Relaxed surfaces of Au (Im-3m)

Miller indices refer to the conventional cell with roughly a = 3.2 Å. A slab's termination, or an adsorbate's site, needn't be the most stable one. Unless it was free, the lattice is the bulk crystal's, which may come from another functional.

A (211) slab with CO2H added as an adsorbate (Au28CHO2), relaxed in RPBE with the first 16 atoms held:
32
Lattice="5.7806 4.7198 0 -5.7806 4.7198 0 0 0 22.395" pbc="T T F"
Au -5.381 4.72 6.122
Au -2.491 4.72 6.122
Au 0.399 4.72 6.122
Au 3.29 4.72 6.122
Au -1.045 2.36 6.579
Au 1.846 2.36 6.579
Au -1.045 7.08 6.579
Au 1.846 7.08 6.579
Au -3.92 4.72 8.639
Au -1.029 4.72 8.639
Au 1.861 4.72 8.639
Au 4.751 4.72 8.639
Au -2.89 2.36 9.948
Au 0 2.36 9.948
Au 2.89 2.36 9.948
Au 0 7.08 9.948
Au 0.966 4.72 11.232
Au 3.891 4.72 11.24
Au -4.76 4.72 11.29
Au -1.961 4.72 11.302
Au 1.083 2.34 13.076
Au -1.814 2.367 13.068
Au -1.814 7.073 13.068
Au 1.083 7.1 13.076
Au 2.499 4.72 13.748
Au -0.35 4.72 13.757
Au 5.366 4.72 13.754
Au -3.224 4.72 14.028
C -3.482 4.72 16.137
H -1.581 4.72 16.259
O -4.571 4.72 16.646
O -2.343 4.72 16.873

A (211) slab with CO2H added as an adsorbate (Au28CHO2), relaxed in RPBE with the first 16 atoms held:
32
Lattice="5.7806 4.7198 0 -5.7806 4.7198 0 0 0 22.395" pbc="T T F"
Au -5.381 4.72 6.122
Au -2.491 4.72 6.122
Au 0.399 4.72 6.122
Au 3.29 4.72 6.122
Au -1.045 2.36 6.579
Au 1.846 2.36 6.579
Au -1.045 7.08 6.579
Au 1.846 7.08 6.579
Au -3.92 4.72 8.639
Au -1.029 4.72 8.639
Au 1.861 4.72 8.639
Au 4.751 4.72 8.639
Au -2.89 2.36 9.948
Au 0 2.36 9.948
Au 2.89 2.36 9.948
Au 0 7.08 9.948
Au 1.014 4.72 11.224
Au -4.777 4.719 11.292
Au -1.943 4.72 11.281
Au 3.964 4.72 11.284
Au -1.783 2.358 13.045
Au 1.108 2.352 13.023
Au -1.783 7.082 13.045
Au 1.108 7.088 13.026
Au -0.324 4.72 13.744
Au 2.507 4.72 13.75
Au -3.188 4.72 13.841
Au 5.398 4.72 13.84
O -3.549 4.729 16.092
O 5.705 4.727 16.1
C -4.701 4.73 16.62
H -4.697 4.734 17.733
